Relaxed surfaces of Sr7Sn10As12 (P-1)

Miller indices refer to the conventional cell with roughly a = 7.3 Å, b = 8.5 Å, c = 26.1 Å, alpha = 90.0°, beta = 95.0°, gamma = 90.0°. A slab's termination, or an adsorbate's site, needn't be the most stable one. Unless it was free, the lattice is the bulk crystal's, which may come from another functional.

A (-113) slab (72 As, 60 Sn and 42 Sr atoms), relaxed in r2SCAN+rVV10 with the first 67 atoms held:
174
Lattice="11.4703 0 0 2.0374 29.4485 0 0 0 29.7481" pbc="T T F"
As 8.346 6.51 11.946
As 4.306 16.637 11.929
Sn 3.526 20.864 12.132
Sn 7.577 10.723 12.158
Sr 2.686 24.792 12.432
Sr 6.754 14.724 12.508
Sr 10.822 4.656 12.584
Sn 9.982 8.585 12.884
Sn 5.93 18.725 12.858
As 1.739 2.762 13.124
As 9.202 12.812 13.087
As 8.392 17.339 13.13
As 5.161 22.939 13.07
As 4.32 27.395 13.096
As 0.998 7.234 13.162
Sn 13.308 28.263 13.172
Sn 7.607 21.565 13.331
Sn 11.667 11.42 13.363
Sr 3.889 0.611 13.6
Sr 3.379 5.263 13.678
Sr 10.839 15.423 13.71
Sr 6.771 25.559 13.688
Sn 2.629 9.286 14.088
Sn 10.017 19.432 14.059
As 8.354 28.147 14.219
As 5.743 3.185 14.27
As 1.819 13.512 14.29
As 12.475 18.035 14.331
As 9.221 23.674 14.27
As 5.072 7.846 14.351
Sn 9.398 1.862 14.547
Sn 11.689 22.302 14.546
Sn 4.284 12.122 14.565
Sr 3.455 16.124 14.912
Sr 10.829 26.357 14.872
Sr 7.552 5.891 14.952
Sn 6.946 0.938 15.277
Sn 6.692 9.947 15.278
Sn 2.627 20.127 15.259
As 5.907 14.214 15.493
As 5.091 18.736 15.534
As 1.839 24.403 15.473
As 10.027 4.101 15.605
As 9.16 8.575 15.554
As 12.639 29.064 15.554
Sn 4.282 22.963 15.736
Sn 8.364 12.817 15.765
Sr 11.61 6.69 16.136
Sr 7.542 16.826 16.114
Sr 3.532 26.986 16.146
Sr 0.984 2.189 16.224
Sn 10.774 10.684 16.493
Sn 6.714 20.829 16.461
As 3.135 0.038 16.7
Sn 5.073 3.986 16.652
As 2.591 4.854 16.728
As 9.989 14.91 16.694
As 9.179 19.437 16.737
As 5.912 25.015 16.662
As 1.749 9.31 16.754
Sn 8.399 23.664 16.94
Sn 0.98 13.524 16.966
Sr 7.559 27.593 17.24
Sr 11.627 17.524 17.316
Sr 4.225 7.456 17.392
Sn 3.385 11.385 17.692
Sn 10.804 21.525 17.666
Sr 6.149 1.592 7.858
Sr 2.193 11.889 7.854
As 10.973 24.671 8.103
Sn 5.465 5.81 8.177
Sn 1.377 16.098 8.181
As 10.352 28.988 8.18
As 4.388 10.037 8.322
As 11.67 20.187 8.322
As 7.636 4.27 8.386
As 3.535 14.507 8.388
Sn 9.474 26.585 8.504
Sr 1.784 22.793 8.844
Sr 9.991 2.261 8.924
Sr 12.767 27.187 8.871
Sn 6.531 8.685 9.028
Sr 5.974 12.673 8.981
Sn 2.345 18.935 9.003
Sn 9.322 6.277 9.234
Sn 5.223 16.545 9.24
Sn 6.625 28.483 9.173
As 0.97 0.374 9.448
As 3.56 25.264 9.449
As 8.379 10.685 9.495
As 4.293 20.863 9.493
As 11.66 4.925 9.568
As 7.611 15.209 9.58
Sr 6.017 23.576 9.976
Sn 10.677 9.329 10.064
Sr 9.964 13.367 10.15
Sn 6.648 19.597 10.072
Sr 2.632 3.03 10.185
Sn 1.73 7.037 10.381
Sn 9.159 17.31 10.411
Sn 4.365 27.535 10.432
As 7.767 26.296 10.453
As 0.941 11.4 10.614
As 5.084 1.238 10.654
As 4.321 5.767 10.712
As 11.706 15.94 10.718
As 8.371 21.587 10.69
Sn 3.49 9.991 10.894
Sn 10.858 20.17 10.861
Sr 10.116 24.195 11.134
Sr 6.709 3.791 11.322
Sr 2.674 14.047 11.309
Sr 9.537 28.819 11.407
Sn 0.218 1.149 11.814
Sn 5.895 7.747 11.772
Sn 1.815 17.938 11.754
As 9.194 2.019 11.923
As 5.106 12.092 11.926
As 12.496 22.206 11.901
As 11.762 26.684 11.896
As 7.149 0.78 17.899
As 6.62 5.569 17.919
As 5.893 10.045 17.906
As 2.602 15.565 17.862
As 1.809 20.145 17.889
As 10.021 25.725 17.875
Sn 4.655 1.648 18.01
Sn 5.1 14.309 18.084
Sn 12.492 24.482 18.051
Sr 8.839 3.418 18.414
Sr 11.66 28.43 18.497
Sr 4.24 18.233 18.609
Sr 8.266 8.041 18.7
Sn 3.467 22.222 18.947
Sn 7.553 12.065 18.961
As 10.021 10.638 19.108
As 6.677 16.293 19.144
As 5.961 20.824 19.116
As 2.589 26.478 19.107
As 11.25 1.545 19.163
Sn 2.541 4.692 19.392
As 10.611 5.935 19.361
Sn 9.203 14.968 19.401
Sn 5.169 25.192 19.427
Sr 4.269 29.201 19.636
Sn 11.743 12.661 19.744
Sr 8.385 18.94 19.735
Sn 7.672 22.848 19.72
Sr 0.885 8.636 19.857
As 10.755 17.044 20.236
As 6.701 27.317 20.237
As 2.605 11.336 20.315
As 10.031 21.564 20.311
As 3.902 2.418 20.375
As 3.349 6.965 20.365
Sn 1.645 15.693 20.532
Sn 0.276 3.739 20.647
Sn 9.041 25.947 20.584
Sn 4.562 13.23 20.805
Sn 11.998 23.466 20.783
Sr 6.331 0.495 20.905
Sr 12.521 19.609 20.928
Sr 5.615 5.048 20.951
Sr 5.119 9.413 20.984
Sn 8.908 5.645 21.316
As 3.269 17.581 21.441
As 10.714 27.969 21.409
As 6.725 11.995 21.477
As 2.658 22.18 21.479
As 8.028 3.248 21.634
Sn 12.853 26.337 21.623
As 7.417 7.567 21.718
Sn 5.389 16.028 21.677
Sr 10.173 1.17 21.961

A (-114) slab (72 As, 60 Sn and 42 Sr atoms), relaxed in r2SCAN+rVV10 with the first 64 atoms held:
174
Lattice="11.4703 0 0 -4.5596 32.6051 0 0 0 28.2437" pbc="T T F"
Sr -0.642 26.418 11.825
As 8.346 6.356 11.859
Sn -1.453 19.448 12.043
As 9.202 12.757 12.058
Sn 0.219 22.358 12.101
As 1.168 29.195 12.101
Sr -0.632 15.431 12.288
Sr 3.021 31.839 12.384
Sn 0.2 1.075 12.543
As 9.188 1.945 12.489
Sn 9.982 8.546 12.48
Sn 0.197 11.421 12.536
As 1.004 18.107 12.518
As 1.839 24.573 12.708
Sr 10.822 4.616 12.763
As 0.998 7.251 12.954
Sr 3.532 27.227 12.993
As 1.819 13.627 13.145
Sn 2.627 20.312 13.127
Sn 4.282 23.188 13.181
As 5.172 29.782 13.172
Sr 3.455 16.303 13.374
As 1.739 2.823 13.576
Sn 2.629 9.417 13.567
Sn 4.284 12.293 13.621
As 5.091 18.978 13.604
Sr 3.379 5.378 13.755
As 5.912 25.354 13.794
As 5.072 8.032 14.04
Sr -3.911 27.989 13.986
As 5.907 14.498 14.231
Sn 6.714 21.184 14.212
Sn 6.711 31.53 14.206
Sn -3.071 24.059 14.269
As -2.277 30.661 14.259
Sr 3.889 0.766 14.364
Sr 7.542 17.174 14.46
As 5.743 3.41 14.647
Sn 6.692 10.247 14.647
Sn 8.364 13.157 14.706
As -2.291 19.848 14.691
Sr 7.552 6.187 14.923
As -1.436 26.25 14.89
Sn 9.398 2.142 15.117
As 9.16 8.93 15.122
Sr 0.174 28.932 15.114
As -1.481 15.364 15.316
Sn -0.667 22.051 15.302
As 1.757 31.57 15.258
Sn 1.01 24.929 15.35
Sr 0.157 18.042 15.545
Sn -0.696 11.154 15.74
As 10.027 4.513 15.833
Sn 0.98 14.033 15.789
As 1.795 20.719 15.775
Sn 6.946 1.336 15.974
Sr 0.14 7.152 15.976
As 2.624 27.153 15.969
As 1.749 9.834 16.201
Sr 4.232 29.896 16.168
As 10.601 0.069 16.444
As 2.605 16.235 16.4
Sn 3.42 22.926 16.385
Sn 5.092 25.837 16.444
Sn 7.752 18.622 7.341
Sn 2.5 30.265 7.511
As 4.268 9.49 7.733
Sn 5.542 16.39 7.866
As -0.097 31.094 7.959
Sr 6.044 11.951 8.054
Sn 5.473 5.301 8.216
As 7.608 14.657 8.226
Sr -1.579 28.464 8.226
As 8.473 21.071 8.422
Sr 6.008 1.099 8.474
Sn 6.364 8.243 8.636
As 7.611 3.783 8.683
Sr -1.229 23.639 8.688
As 8.366 10.16 8.871
As 0.379 26.242 8.851
As 6.761 27.532 8.908
Sr -1.469 12.881 9.038
Sn -2.224 16.651 8.953
Sn 9.318 5.837 9.22
Sn -0.717 19.858 9.168
As 3.707 31.969 9.153
As 0.193 15.496 9.281
Sr 9.947 1.897 9.405
As 1.073 21.894 9.518
Sn -0.751 8.961 9.611
Sr 2.751 24.525 9.644
Sn 2.053 28.253 9.566
As 0.207 4.521 9.747
Sn 1.79 17.646 9.83
As 0.943 11.072 9.892
As 4.529 27.035 9.986
Sr 2.569 13.719 10.125
Sr 5.782 30.138 10.172
As 0.911 0.008 10.26
Sn 1.745 6.715 10.257
Sn 3.422 9.699 10.258
Sn 3.386 20.62 10.263
As 4.302 16.348 10.379
Sr 2.61 2.717 10.618
As 5.099 22.678 10.58
Sn 0.085 31.168 10.569
As 4.306 5.477 10.741
As -3.207 28.063 10.836
Sn 5.926 18.524 10.868
Sr 6.728 25.197 10.895
As 5.049 11.954 10.99
Sn 7.598 21.397 11.002
Sr 6.749 14.593 11.201
As 5.07 0.978 11.42
Sn 5.889 7.599 11.5
Sn 7.524 10.637 11.472
As 8.406 17.262 11.505
As -2.226 23.629 11.603
Sn -2.433 30.624 11.581
Sr 6.719 3.638 11.65
Sr 4.255 18.898 16.639
Sr 0.996 2.787 16.823
As 2.606 5.515 16.769
Sn 3.427 11.955 16.781
Sn 5.101 14.985 16.76
As 5.913 21.568 16.839
As 6.73 27.997 17.03
Sn 5.037 4.446 17.094
Sr 4.271 8.081 17.145
As 5.957 10.696 17.275
Sr -3.039 30.711 17.427
As 6.686 17.108 17.503
Sn 7.502 23.798 17.585
Sn -2.213 26.722 17.589
As 3.126 0.707 17.655
Sr 8.413 19.773 17.697
As 6.647 6.336 17.862
As -1.446 22.421 17.911
Sn 7.531 12.905 17.974
Sn 9.22 15.818 17.995
Sr 8.403 8.722 18.149
As -0.607 28.849 18.093
Sn 0.279 24.504 18.218
Sr 0.952 31.538 18.243
As -1.497 11.519 18.364
As -0.697 18.009 18.509
As 7.047 1.636 18.59
Sr 8.843 4.364 18.648
Sn 1.776 27.64 18.605
Sn 0.21 13.617 18.652
Sr 0.958 20.583 18.81
As 2.602 23.302 18.968
Sn 4.554 2.456 19.101
As -0.62 6.95 19.092
Sn 1.698 16.739 19.052
As 3.331 29.798 19.169
Sn 2.042 6.232 19.296
Sr 0.894 9.709 19.316
As 2.581 12.481 19.366
Sn 4.571 25.347 19.354
Sr 4.917 32.585 19.429
Sn 5.737 28.787 19.522
Sn 4.554 14.409 19.612
As 3.374 18.848 19.597
As 11.103 2.588 19.749
Sr 4.927 21.573 19.779
Sn 5.523 17.315 20.041
As 3.397 8.226 20.122
As 6.702 24.037 20.112
Sr 4.917 10.74 20.228
As -4.251 30.745 20.265
Sr 1.873 0.734 20.453
As 6.694 13.226 20.494
Sn 0.166 4.829 20.977

A (010) slab (48 As, 40 Sn and 28 Sr atoms), relaxed in r2SCAN+rVV10 with the first 67 atoms held:
116
Lattice="7.3964 0 0 2.1405 25.4503 0 0 0 32.675" pbc="T T F"
As 4.966 1.943 11.983
As 7.403 10.645 11.973
Sr 4.93 12.591 11.992
As 2.456 14.537 12.011
Sn 7.386 15.878 12.033
Sn 4.88 18.113 12.039
As 4.893 23.239 12.001
As 2.415 19.462 12.065
Sr 7.281 21.355 12.061
Sn 2.451 23.955 12.106
As 1.27 1.904 14.087
Sr 6.173 3.818 14.129
As 3.736 5.755 14.104
Sn 1.283 7.063 14.105
Sn 6.205 9.273 14.107
As 3.741 10.614 14.129
Sr 1.27 12.558 14.149
Sr 5.806 25.305 14.093
As 6.195 14.501 14.168
Sn 3.73 15.838 14.189
Sn 8.639 18.055 14.173
As 6.167 19.404 14.213
As 8.436 23.416 14.223
Sr 3.7 21.419 14.268
Sn 6.892 0.396 15.338
As 4.942 1.785 16.232
Sr 2.574 3.755 16.232
As 7.516 5.707 16.272
Sn 5.044 7.029 16.284
Sn 2.548 9.238 16.264
As 7.481 10.579 16.286
Sr 5.01 12.524 16.306
As 2.539 14.468 16.326
Sn 7.472 15.809 16.347
Sn 4.976 18.018 16.328
As 2.504 19.34 16.339
Sr 7.446 21.292 16.38
As 5.078 23.262 16.38
Sn 3.128 24.651 17.273
Sr 6.32 3.628 18.344
As 1.584 1.632 18.388
As 3.854 5.644 18.399
Sn 1.381 6.992 18.439
Sn 6.291 9.209 18.423
As 3.825 10.546 18.444
Sr 1.354 12.489 18.463
As 6.28 14.434 18.483
Sn 3.815 15.774 18.504
Sn 8.737 17.984 18.507
As 6.284 19.292 18.508
Sr 3.848 21.229 18.483
As 8.751 23.143 18.525
Sr 6.355 25.193 18.518
Sn 0.173 1.092 20.506
As 7.605 5.585 20.547
As 5.127 1.809 20.611
Sr 2.74 3.692 20.551
Sn 5.14 6.934 20.573
Sn 2.634 9.169 20.579
As 7.564 10.51 20.601
Sr 5.091 12.456 20.62
As 2.617 14.403 20.639
As 5.054 23.104 20.629
Sn 7.547 15.744 20.66
Sn 5.042 17.979 20.666
As 2.576 19.328 20.693
Sr 7.442 21.221 20.689
As 4.857 23.407 7.749
As 2.194 19.369 7.834
Sr 7.25 21.444 7.84
Sn 4.449 18.026 7.961
Sn 2.684 24.794 8.085
As 1.208 1.804 9.525
Sr 6.194 3.859 9.827
As 3.849 5.792 9.85
Sr 3.59 21.408 9.759
As 3.612 10.721 9.918
Sr 1.207 12.608 9.908
Sn 8.544 18.084 9.902
As 6.028 19.359 9.907
As 8.514 23.34 9.891
Sr 5.963 25.27 9.9
As 6.25 14.569 9.961
Sn 1.625 7.224 10.104
Sn 5.807 9.227 10.104
Sn 4.037 15.925 10.22
Sn 7.448 1.214 11.78
Sr 2.566 3.784 11.798
Sn 5.005 6.946 11.938
Sn 2.485 9.445 11.943
As 7.518 5.749 11.963
Sn 2.568 23.828 20.836
Sn 8.43 17.915 22.467
As 1.51 1.679 22.719
As 3.991 5.604 22.697
Sn 1.495 6.783 22.72
As 3.818 10.494 22.703
As 6.211 19.245 22.748
Sr 6.217 25.213 22.704
Sn 6.313 9.297 22.754
Sr 1.405 12.496 22.819
As 6.364 14.47 22.754
Sn 3.846 15.767 22.808
Sr 3.882 21.222 22.817
Sr 6.417 3.572 22.871
As 8.806 23.206 23.075
Sn 7.346 0.201 24.525
Sn 5.567 7.008 24.589
Sn 2.256 9.043 24.572
Sn 7.916 15.815 24.707
Sr 2.768 3.528 24.796
As 7.808 5.591 24.801
As 7.451 10.535 24.796
Sr 5.093 12.464 24.785
As 2.747 14.422 24.836
As 5.174 1.584 24.892
